Relaxed structures from a DFT study of these cases:
- the reaction Si(nPr)(OMe)3 → Si(nPr)(OMe)2* + OMe* (Si(nPr)(OMe)3 = trimethoxy(propyl)silane) on hydroxylated monoclinic ZrO2(-111), with 4.5 bridging OH per nm²
- the reaction O-H* + Si(nPr)(OMe)3 → O-Si(nPr)(OMe)2* + MeOH (Si(nPr)(OMe)3 = trimethoxy(propyl)silane) on hydroxylated monoclinic ZrO2(-111), with 4.5 bridging OH per nm²
- trimethoxy(propyl)silane adsorbed on hydroxylated monoclinic ZrO2(-111), with 4.5 bridging OH per nm²

They can include metastable forms and reference structures, such as a clean host or a free molecule. Learned potentials proposed many of the starting structures, and made any amorphous part.

A slab (C6H28O81SiZr36), relaxed in r2SCAN+rVV10 with the first 45 atoms held:
152
Lattice="11.9703 0 0 -4.9808 11.1149 0 0 0 32.5" pbc="T T F"
H 0.136 2.003 6.001
H 6.455 5.707 6.001
H 0.808 9.414 6
H 7.439 2.71 6.131
H 1.79 6.416 6.131
H -3.862 10.115 6.135
O -0.314 2.757 6.399
O 6.005 6.461 6.4
O 0.357 10.167 6.4
O 7.946 3.331 6.665
O 2.297 7.037 6.664
O -3.355 10.739 6.665
O 10.665 0.424 7.316
O 5.014 4.129 7.315
O -0.636 7.834 7.316
O 4.15 0.677 7.63
O 8.146 0.699 7.563
Zr 9.684 2.355 7.648
O -1.501 4.382 7.631
O 2.496 4.404 7.561
Zr 4.033 6.059 7.648
O -3.154 8.109 7.562
O 4.819 8.087 7.63
Zr -1.617 9.764 7.648
Zr 3.741 2.632 8.046
Zr -1.91 6.337 8.046
Zr 4.411 10.042 8.046
Zr 6.226 0.108 8.101
Zr 0.575 3.813 8.1
Zr 6.894 7.518 8.101
O 1.75 2.014 8.175
O 8.07 5.719 8.178
O 2.42 9.424 8.178
Zr 0.501 0.4 8.405
Zr 6.821 4.106 8.405
Zr 1.17 7.811 8.405
O 5.89 2.14 8.743
O 0.24 5.845 8.743
O 6.559 9.55 8.743
O -0.659 2.231 9.026
O 5.661 5.936 9.027
O 0.01 9.641 9.027
O 8.57 3.07 9.241
O 2.919 6.775 9.241
O -2.731 10.48 9.24
O 3.799 3.005 9.981
O -1.866 6.708 9.987
O 4.469 10.428 9.999
O 6.693 0.19 10.321
O 1.022 3.896 10.301
O 7.351 7.597 10.334
O 0.24 0.315 10.545
O 6.574 4.018 10.543
O 0.913 7.73 10.545
Zr 5.567 2.022 10.838
Zr -0.096 5.736 10.838
Zr 6.212 9.454 10.887
O 4.247 0.47 11.026
O 4.916 7.874 11.034
O -1.409 4.169 11.054
Zr -0.267 2.332 11.156
Zr 6.042 6.035 11.162
Zr 0.391 9.753 11.159
Zr 8.623 3.54 11.278
Zr 2.967 7.251 11.255
Zr -2.686 10.967 11.26
O 9.744 1.732 11.433
O 4.091 5.431 11.388
O -1.569 9.139 11.403
Zr 8.461 0.147 11.612
Zr 2.773 3.867 11.564
Zr -2.884 7.577 11.588
O 1.788 1.881 11.864
O 8.106 5.543 11.927
O 2.464 9.288 11.895
O 7.297 1.986 12.115
O 1.636 5.684 12.087
O -4.005 9.414 12.125
O 4.578 2.945 12.417
O -1.111 6.618 12.424
O 5.228 10.32 12.497
O -0.229 2.793 13.174
O 6.097 6.503 13.19
O 0.434 10.209 13.172
O 3.308 7.279 13.368
O -2.34 11.069 13.397
O 8.95 3.596 13.531
O 8.169 0.087 13.745
O 2.462 3.757 13.658
O -3.228 7.467 13.686
Zr 1.513 1.788 14.034
Zr 2.162 9.169 14.001
Zr 7.843 5.483 14.066
Zr 7.691 2.036 14.334
Zr 2.14 5.777 14.327
O 0.938 7.6 14.305
Zr -3.561 9.5 14.347
O 0.244 0.182 14.364
Zr 4.569 3.242 14.363
Zr -1.07 7.007 14.354
O 6.609 3.859 14.535
O 5.745 1.449 14.646
Zr 5.251 10.646 14.551
Zr -1.192 3.673 14.773
O 4.191 5.203 14.828
O 0.176 5.251 14.762
Zr 4.97 7.218 14.75
O -1.472 8.94 14.779
Zr -0.702 10.956 14.763
O 6.482 8.893 14.85
O 3.977 9.062 14.964
O 3.321 1.764 15.12
O -2.325 5.505 15.088
O 9.845 1.631 15.194
O 0.556 2.732 15.646
O 1.1 10.053 15.741
O 6.679 6.304 15.779
O 2.977 6.819 16.042
O -2.614 10.548 16.037
H 1.647 10.747 16.133
H 6.418 5.524 16.282
H 1.928 0.189 16.442
H 0.221 2.167 16.417
H 2.478 7.561 16.404
O 7.848 1.746 16.457
O 4.574 10.923 16.721
O 9.929 3.371 16.785
Si 9.629 1.582 17.016
H 7.192 1.989 17.113
H 3.999 9.018 17.188
O -0.624 1.441 17.407
H -1.413 5.228 17.378
H 6.926 10.561 17.646
C 4.068 9.994 17.661
C -1.652 4.262 17.824
H 3.069 10.289 18
C -0.047 0.41 18.169
H -0.775 3.873 18.347
H 0.996 0.671 18.379
H 9.5 4.405 18.532
H 4.722 9.918 18.533
H 7.556 3.218 18.739
C 9.1 1.692 18.875
H 6.933 1.585 18.963
H 11.418 0.291 19.134
C 7.738 2.271 19.267
H 9.185 0.713 19.355
H 9.872 2.291 19.368
C 7.6 2.517 20.765
H 6.617 2.914 21.027
H 8.354 3.231 21.107
H 7.75 1.59 21.322
